Relaxed structures from a DFT study of the reaction O-H* + SiMe3Cl → O-SiMe2Cl* + CH4 (first ligand exchange) on α-cristobalite SiO2(101) with 4.9 single silanols per nm²

They can include metastable forms and reference structures, such as a clean host or a free molecule. Learned potentials proposed many of the starting structures, and made any amorphous part.

A slab (C2ClH21O64Si33), relaxed in r2SCAN+rVV10 with the first 40 atoms held:
121
Lattice="12.8567 0 0 -2.0524 12.6918 0 0 0 27.5" pbc="T T F"
H 7.08 2.814 6
H 3.353 5.987 6
H -0.375 9.16 6
H 8.755 12.333 6
H 1.73 0.184 6.474
H 10.859 3.357 6.474
H 7.132 6.53 6.474
H 3.405 9.703 6.474
O 5.86 1.102 7.332
O 2.133 4.275 7.332
O 11.262 7.448 7.332
O 7.535 10.621 7.332
Si 6.589 2.542 7.355
Si 2.862 5.715 7.355
Si -0.866 8.888 7.355
Si 8.264 12.061 7.355
Si 2.254 0.295 7.843
O 9.267 0.518 7.773
Si 11.383 3.467 7.843
O 5.539 3.691 7.773
Si 7.656 6.64 7.843
O 1.812 6.864 7.773
Si 3.929 9.813 7.843
O 10.941 10.037 7.773
O 0 2.816 7.898
O 9.129 5.989 7.898
O 5.402 9.162 7.898
O 1.675 12.335 7.898
Si 5.232 0.017 8.345
O 2.383 1.84 8.29
Si 1.505 3.19 8.345
O 11.512 5.013 8.29
Si 10.634 6.363 8.345
O 7.785 8.186 8.29
Si 6.907 9.536 8.345
O 4.058 11.358 8.29
O 7.806 2.577 8.414
O 4.078 5.75 8.414
O 0.351 8.923 8.414
O 9.481 12.096 8.414
Si 10.775 11.237 8.847
Si 9.109 1.722 8.851
O 10.408 2.678 8.862
Si 5.378 4.891 8.851
O 6.679 5.848 8.863
Si 1.65 8.065 8.856
O 2.952 9.021 8.864
O -0.773 12.187 8.867
O 5.239 0.635 9.837
O 1.536 3.834 9.822
O 10.673 7.019 9.816
O 6.915 10.167 9.83
O 5.197 4.293 10.34
O 10.528 10.66 10.335
O 8.947 1.159 10.356
O 1.462 7.499 10.359
O 0.137 2.133 11.24
O 9.201 5.355 11.198
Si 9.994 6.764 11.25
Si 4.61 0.419 11.305
Si 0.883 3.571 11.267
O 5.45 8.563 11.307
Si 6.265 9.961 11.291
O 1.778 11.69 11.333
O 3.598 1.632 11.64
O -0.162 4.756 11.605
O 8.976 7.967 11.589
O 5.292 11.203 11.625
Si 9.444 1.395 11.88
Si 5.688 4.532 11.865
Si 1.933 7.684 11.9
Si 11.052 10.834 11.853
O -0.338 10.178 11.99
O 10.907 0.769 12.138
O 7.161 3.92 12.115
O 3.406 7.075 12.135
O 9.568 2.965 12.241
O 5.805 6.106 12.188
Si 8.701 4.321 12.348
O 2.024 9.242 12.321
O -1.65 12.39 12.257
O 5.79 0.464 12.408
Si 12.465 1.099 12.377
O 2.04 3.614 12.395
O 11.15 6.76 12.382
Si 4.95 7.462 12.393
O 7.448 9.961 12.396
Si 1.171 10.611 12.371
Si -0.392 5.889 12.742
Si 8.75 9.075 12.749
O 8.387 0.652 12.844
Si 3.372 2.773 12.772
O 4.645 3.768 12.837
O 0.883 6.878 12.835
O 10.033 10.059 12.844
Si 5.079 12.328 12.77
O -0.145 1.767 13.844
O 8.92 5.031 13.803
O 1.265 11.328 13.829
O 5.146 8.027 13.9
H 0.768 1.744 14.164
O 3.014 2.112 14.211
H 9.821 4.982 14.151
O -0.754 5.179 14.164
H 8.686 7.412 14.244
H 6.057 8.18 14.183
O 8.418 8.335 14.161
O 4.903 11.602 14.189
H -0.359 4.319 14.342
H 3.642 1.493 14.606
H 0.815 10.923 14.572
H 2.787 9.983 15.615
Si 4.562 11.654 15.776
Cl 5.36 0.605 16.108
H 4.299 9.252 16.123
C 3.656 10.124 16.258
H 8.644 0.192 16.398
H 6.811 11.138 16.574
C 6.111 11.962 16.731
H 3.327 10.163 17.298
H 5.912 12.045 17.8
